Relaxed structures from a DFT study of these cases:
- tetrakis(dimethylamido)hafnium adsorbed on a full inhibitor layer of ethanethiol (bound by EtSH → C2H5S* + ½ H2; 6.1 per nm²) on bare W(110)
- the reaction Hf(NMe2)4 → C8H23HfN4* + H* (by C-H scission; Hf(NMe2)4 = tetrakis(dimethylamido)hafnium) at a full inhibitor layer of ethanethiol (bound by EtSH → C2H5S* + ½ H2; 6.1 per nm²) on bare W(110)
- the reaction Hf(NMe2)4 → Hf(NMe2)3* + NMe2* (Hf(NMe2)4 = tetrakis(dimethylamido)hafnium) at a full inhibitor layer of ethanethiol (bound by EtSH → C2H5S* + ½ H2; 6.1 per nm²) on bare W(110)
- the reaction [C2H5S]* + Hf(NMe2)4 → NMe2* + [C2H5S]Hf(NMe2)3 (Hf(NMe2)4 = tetrakis(dimethylamido)hafnium) at a full inhibitor layer of ethanethiol (bound by EtSH → C2H5S* + ½ H2; 6.1 per nm²) on bare W(110)
- tetrakis(dimethylamido)hafnium adsorbed on a full inhibitor layer of ethanethiol (bound by EtSH → C2H5S* + ½ H2; 6.1 per nm²), less one molecule per cell, on bare W(110)
- the reaction Hf(NMe2)4 → C8H23HfN4* + H* (by C-H scission; Hf(NMe2)4 = tetrakis(dimethylamido)hafnium) at a full inhibitor layer of ethanethiol (bound by EtSH → C2H5S* + ½ H2; 6.1 per nm²), less one molecule per cell, on bare W(110)
- the reaction [C2H5S]* + Hf(NMe2)4 → NMe2* + [C2H5S]Hf(NMe2)3 (Hf(NMe2)4 = tetrakis(dimethylamido)hafnium) at a full inhibitor layer of ethanethiol (bound by EtSH → C2H5S* + ½ H2; 6.1 per nm²), less one molecule per cell, on bare W(110)
- the reaction Hf(NMe2)4 → Hf(NMe2)3* + NMe2* (Hf(NMe2)4 = tetrakis(dimethylamido)hafnium) at a full inhibitor layer of ethanethiol (bound by EtSH → C2H5S* + ½ H2; 6.1 per nm²), less one molecule per cell, on bare W(110)

They can include metastable forms and reference structures, such as a clean host or a free molecule. Learned potentials proposed many of the starting structures, and made any amorphous part.

A slab (C24H64HfN4S8W84), relaxed in r2SCAN+rVV10 with the first 42 atoms held:
185
Lattice="12.9382 0 0 -5.9863 11.47 0 0 0 32.5" pbc="T T F"
W 3.862 0.273 6
W 11.586 0.819 6
W 6.373 1.365 6
W 1.159 1.912 6
W 8.883 2.458 6
W 3.669 3.004 6
W -1.545 3.55 6
W 6.179 4.096 6
W 0.965 4.643 6
W 8.69 5.189 6
W 3.476 5.735 6
W -1.738 6.281 6
W 5.986 6.827 6
W 0.772 7.374 6
W 8.497 7.92 6
W 3.283 8.466 6
W -1.931 9.012 6
W 5.793 9.558 6
W 0.579 10.104 6
W -4.635 10.651 6
W 3.09 11.197 6
W 0 0 8.235
W 7.724 0.546 8.235
W 2.51 1.092 8.235
W 10.235 1.639 8.235
W 5.021 2.185 8.235
W -0.193 2.731 8.235
W 7.531 3.277 8.235
W 2.317 3.823 8.235
W 10.042 4.37 8.235
W 4.828 4.916 8.235
W -0.386 5.462 8.235
W 7.338 6.008 8.235
W 2.124 6.554 8.235
W -3.09 7.101 8.235
W 4.635 7.647 8.235
W -0.579 8.193 8.235
W 7.145 8.739 8.235
W 1.931 9.285 8.235
W -3.283 9.832 8.235
W 4.441 10.378 8.235
W -0.772 10.924 8.235
W 3.875 0.295 10.486
W 11.593 0.814 10.456
W 6.366 1.367 10.486
W 1.155 1.934 10.452
W 8.873 2.444 10.472
W 3.677 3.001 10.486
W -1.556 3.546 10.455
W 6.165 4.063 10.467
W 0.965 4.639 10.467
W 8.694 5.197 10.473
W 3.47 5.722 10.471
W -1.74 6.283 10.471
W 5.989 6.834 10.475
W 0.767 7.379 10.461
W 8.489 7.914 10.469
W 3.284 8.455 10.46
W -1.934 9.005 10.475
W 5.794 9.558 10.474
W 0.599 10.11 10.455
W -4.638 10.647 10.473
W 3.085 11.192 10.468
W 0.021 0.007 12.614
W 2.523 1.085 12.626
W 10.243 1.635 12.636
W 7.541 3.246 12.649
W 10.061 4.362 12.609
W -0.402 5.452 12.639
W 7.325 5.976 12.593
W 2.115 6.568 12.645
W 4.619 7.663 12.615
W -0.579 8.212 12.621
W -3.312 9.783 12.631
W 4.448 10.358 12.647
W -0.787 10.93 12.626
W 7.728 0.522 12.687
W -0.18 2.72 12.67
W 2.295 3.822 12.685
W 4.796 4.912 12.651
W 1.917 9.296 12.683
W -3.093 7.098 12.758
W 7.146 8.732 12.762
W 5.07 2.268 12.896
S -2.456 11.211 14.37
S 9.309 2.925 14.488
S 3.733 6.25 14.465
S -1.321 6.757 14.524
S 8.058 7.205 14.558
S 6.02 10.233 14.554
S 1.18 2.882 14.707
S 1.523 10.57 14.748
N 5.179 2.463 15.007
H 6.984 1.428 15.327
H 3.485 3.67 15.337
H 9.436 0.32 15.598
H 11.836 0.911 15.608
H -1.664 3.638 15.617
H 6.363 5.845 15.622
H 0.555 0.334 15.698
H 0.015 4.778 15.709
H 0.532 7.712 15.679
H -0.831 8.823 15.722
C 6.187 1.956 15.844
H 4.843 8.006 15.779
C 12.454 0.049 15.867
C 4.288 3.161 15.861
C -0.532 7.787 15.884
H 3.617 10.058 15.86
C 2.927 10.896 15.941
C 10.24 3.635 15.96
C 0.867 4.175 16.02
H 1.736 4.837 16.045
H 7.98 5.265 16.024
C 7.35 6.154 15.966
H 2.357 8.337 16.023
H -4.455 9.761 16.009
H 9.92 4.669 16.102
C 4.165 7.194 16.054
H -2.991 8.819 16.074
C -2.668 10.945 16.203
H 6.713 2.791 16.423
H 4.844 3.968 16.435
C -3.476 9.703 16.485
H 2.843 0.386 16.579
H 5.774 1.199 16.586
H 3.784 2.473 16.597
H -1.648 10.884 16.588
H 4.701 6.479 16.679
C 2.902 7.687 16.707
H 10.423 1.764 17.022
H 2.241 6.861 16.981
H 6.876 7.951 17.057
H -0.178 2.737 17.243
C 10.032 2.77 17.183
C 7.326 6.974 17.241
C 0.637 3.457 17.336
C -0.902 7.267 17.258
C 2.381 11.047 17.346
C 6.226 11.004 17.271
H 8.973 2.674 17.434
H -0.567 6.236 17.392
H -1.982 7.292 17.422
H 5.2 10.654 17.398
H 7.801 0.506 17.455
H 6.894 10.179 17.518
H 1.525 2.896 17.642
H 3.176 4.811 17.646
H 8.335 7.135 17.627
H 3.131 8.256 17.614
H -3.618 9.561 17.563
H 1.722 10.213 17.6
H 12.389 0.334 17.999
H 10.555 3.194 18.047
H 6.732 6.486 18.022
H -0.428 7.878 18.034
H 0.384 4.155 18.141
H 3.186 11.08 18.087
Hf 5.435 2.629 18.327
H -0.091 11.132 18.569
C 3.394 5.011 18.694
H 7.378 4.672 18.77
H 3.663 6.071 18.786
H -1.719 10.476 18.754
N 4.431 1.082 19.128
N 4.46 4.166 19.192
C -1.008 11.207 19.16
H 2.409 0.499 19.266
H 8.873 3.896 19.283
H 2.467 4.857 19.264
N 7.157 2.657 19.368
C 7.799 3.959 19.484
C 3.14 1.133 19.789
H 2.756 2.153 19.806
H 8.849 1.544 19.943
H 7.3 0.711 20.145
C 7.794 1.679 20.221
H -0.77 10.902 20.19
H 7.669 4.378 20.491
C 4.719 4.481 20.591
H 5.05 5.522 20.71
H 3.21 0.771 20.824
H 5.481 3.824 21.01
H 3.804 4.357 21.187
H 7.768 1.996 21.274

A slab (C24H64HfN4S8W84), relaxed in r2SCAN+rVV10 with the first 42 atoms held:
185
Lattice="12.9382 0 0 -5.9863 11.47 0 0 0 32.5" pbc="T T F"
W 3.862 0.273 6
W 11.586 0.819 6
W 6.373 1.365 6
W 1.159 1.912 6
W 8.883 2.458 6
W 3.669 3.004 6
W -1.545 3.55 6
W 6.179 4.096 6
W 0.965 4.643 6
W 8.69 5.189 6
W 3.476 5.735 6
W -1.738 6.281 6
W 5.986 6.827 6
W 0.772 7.374 6
W 8.497 7.92 6
W 3.283 8.466 6
W -1.931 9.012 6
W 5.793 9.558 6
W 0.579 10.104 6
W -4.635 10.651 6
W 3.09 11.197 6
W 0 0 8.235
W 7.724 0.546 8.235
W 2.51 1.092 8.235
W 10.235 1.639 8.235
W 5.021 2.185 8.235
W -0.193 2.731 8.235
W 7.531 3.277 8.235
W 2.317 3.823 8.235
W 10.042 4.37 8.235
W 4.828 4.916 8.235
W -0.386 5.462 8.235
W 7.338 6.008 8.235
W 2.124 6.554 8.235
W -3.09 7.101 8.235
W 4.635 7.647 8.235
W -0.579 8.193 8.235
W 7.145 8.739 8.235
W 1.931 9.285 8.235
W -3.283 9.832 8.235
W 4.441 10.378 8.235
W -0.772 10.924 8.235
W 3.875 0.296 10.487
W 11.593 0.815 10.455
W 6.366 1.368 10.486
W 1.155 1.934 10.452
W 8.872 2.444 10.473
W 3.676 3.002 10.487
W -1.556 3.547 10.457
W 6.163 4.062 10.465
W 0.965 4.639 10.47
W 8.695 5.196 10.472
W 3.468 5.721 10.474
W -1.738 6.284 10.471
W 5.987 6.832 10.472
W 0.769 7.378 10.462
W 8.489 7.913 10.468
W 3.284 8.456 10.46
W -1.933 9.005 10.474
W 5.795 9.558 10.474
W 0.599 10.111 10.455
W -4.636 10.647 10.471
W 3.085 11.192 10.467
W 0.021 0.011 12.614
W 2.522 1.085 12.625
W 10.245 1.636 12.636
W 7.54 3.245 12.65
W 10.061 4.36 12.609
W -0.404 5.454 12.642
W 7.321 5.977 12.582
W 2.117 6.568 12.65
W 4.619 7.661 12.613
W -0.577 8.216 12.62
W -3.314 9.782 12.627
W 4.449 10.359 12.644
W -0.787 10.93 12.628
W 7.727 0.524 12.686
W -0.181 2.72 12.674
W 2.292 3.82 12.688
W 4.795 4.911 12.652
W 1.919 9.296 12.683
W -3.093 7.099 12.758
W 7.144 8.735 12.752
W 5.071 2.27 12.9
S -2.463 11.208 14.372
S 9.289 2.915 14.494
S 3.744 6.252 14.478
S -1.297 6.777 14.53
S 6.031 10.246 14.544
S 8.068 7.188 14.552
S 1.17 2.885 14.716
S 1.557 10.578 14.747
N 5.17 2.456 15.009
H 6.965 1.407 15.346
H 3.491 3.685 15.336
H 9.479 0.345 15.55
H 6.395 5.793 15.607
H 0.591 7.703 15.648
H 11.755 0.858 15.713
H -1.676 3.504 15.666
H -0.035 4.754 15.711
H 4.897 8.039 15.727
H -0.756 8.833 15.73
H 0.503 0.351 15.756
H 8.004 5.107 15.795
H 3.661 10.088 15.846
C 12.416 0.013 15.917
C 6.146 1.907 15.858
C 4.263 3.131 15.862
C 10.226 3.719 15.921
H 10.075 4.8 15.87
C 7.422 6.023 15.89
C -0.467 7.792 15.88
C 2.974 10.927 15.913
C 0.826 4.171 16.03
C 4.233 7.228 16.037
H -2.96 8.777 16.025
H -4.458 9.667 15.956
H 1.682 4.849 16.064
H 2.423 8.374 16.071
C -2.719 10.91 16.194
C -3.484 9.636 16.444
H 5.709 1.105 16.54
H 3.709 2.422 16.543
H 6.642 2.708 16.504
H 4.817 3.89 16.496
H 2.748 0.329 16.563
H -1.711 10.885 16.61
H 4.797 6.525 16.651
C 2.992 7.723 16.734
H 2.337 6.899 17.028
C 7.548 6.682 17.247
H 10.013 2.054 17.283
H -0.2 2.712 17.253
C 9.817 3.129 17.252
C 0.598 3.453 17.348
C -0.809 7.272 17.261
H 7.043 7.651 17.259
C 6.222 10.88 17.292
C 2.444 11.113 17.318
H 7.842 0.561 17.4
H 8.751 3.278 17.449
H -0.517 6.226 17.372
H 5.214 10.479 17.403
H 3.32 4.98 17.535
H 8.596 6.844 17.51
H -1.879 7.346 17.468
H -3.633 9.469 17.517
H 6.925 10.069 17.484
H 3.255 8.29 17.633
H 1.812 10.271 17.614
H 1.498 2.921 17.671
H 7.096 6.06 18.025
H -0.277 7.853 18.024
H 3.259 11.196 18.044
H 12.357 0.173 18.064
H 10.38 3.599 18.066
H 0.316 4.152 18.143
Hf 5.279 2.427 18.341
H -0.06 10.94 18.511
C 3.399 5.018 18.62
H -1.632 10.172 18.701
H 3.872 5.972 18.894
H 2.38 5.027 19.027
H 2.395 0.036 19.109
N 4.366 0.783 19.061
N 4.153 3.894 19.128
C -0.977 10.953 19.107
N 6.959 2.597 19.458
H 2.573 1.713 19.646
H 8.422 4.126 19.599
H 6.745 4.691 19.568
C 3.044 0.73 19.66
H 7.415 0.56 19.761
H 8.813 1.638 19.776
C 7.401 3.899 19.932
C 7.756 1.549 20.064
H -0.717 10.668 20.136
C 4.139 3.886 20.587
H 3.093 0.382 20.702
H 4.713 3.045 20.986
H 3.111 3.798 20.963
H 7.394 3.935 21.031
H 4.567 4.812 20.993
H 7.705 1.606 21.161
